Relaxed surfaces of PtZn6O8 (Pnnm)

Miller indices refer to the conventional cell with roughly a = 4.8 Å, b = 22.9 Å, c = 3.2 Å. A slab's termination, or an adsorbate's site, needn't be the most stable one. Unless it was free, the lattice is the bulk crystal's, which may come from another functional.

A (010) slab (16 O, 2 Pt and 12 Zn atoms), relaxed in r2SCAN with the first 17 atoms held:
30
Lattice="3.1716 0 0 0 4.7816 0 0 0 35.4719" pbc="T T F"
Zn 1.586 2.739 12.256
O 0 3.913 12.274
Zn 0 0.344 13.832
O 1.586 1.529 13.82
Zn 1.586 2.735 15.394
O 0 3.92 15.406
Zn 0 0.348 16.97
O 1.586 1.522 16.951
O 0 3.851 18.502
Zn 1.586 2.645 18.593
O 1.586 1.166 19.893
Pt 0 0 20.309
O 1.586 3.616 20.724
Zn 1.586 2.137 22.024
O 0 0.931 22.116
Zn 0 4.434 23.647
O 1.586 3.259 23.666
O 1.586 3.505 7.129
Zn 0 4.501 7.392
O 0 1.378 8.316
Pt 1.586 2.481 8.87
O 0 3.61 9.406
Zn 0 0.309 10.677
O 1.586 1.479 10.681
O 0 0.849 25.22
Zn 1.586 2.033 25.198
O 1.586 3.249 26.796
Zn 0 4.417 26.846
Zn 1.586 1.812 28.105
O 0 0.884 28.342

A (010) slab (16 O, 2 Pt and 12 Zn atoms), relaxed in r2SCAN:
30
Lattice="3.1716 0 0 0 4.7816 0 0 0 35.4419" pbc="T T F"
O 1.586 3.301 7.135
Zn 0 4.228 7.37
Zn 1.586 2.045 8.618
O 0 0.891 8.66
O 1.586 3.33 10.208
Zn 0 4.538 10.33
O 0 1.241 11.608
Pt 1.586 2.406 12.018
O 0 3.573 12.434
Zn 0 0.269 13.741
O 1.586 1.474 13.829
Zn 1.586 2.749 15.362
O 0 3.925 15.38
Zn 0 0.354 16.94
O 1.586 1.54 16.928
Zn 1.586 2.745 18.502
O 0 3.931 18.514
Zn 0 0.359 20.08
O 1.586 1.534 20.062
O 0 3.865 21.613
Zn 1.586 2.66 21.701
O 1.586 1.183 23.008
Pt 0 0.016 23.423
O 1.586 3.632 23.834
Zn 1.586 2.147 25.112
O 0 0.939 25.233
O 1.586 3.282 26.781
Zn 0 4.436 26.824
Zn 1.586 1.838 28.072
O 0 0.911 28.307
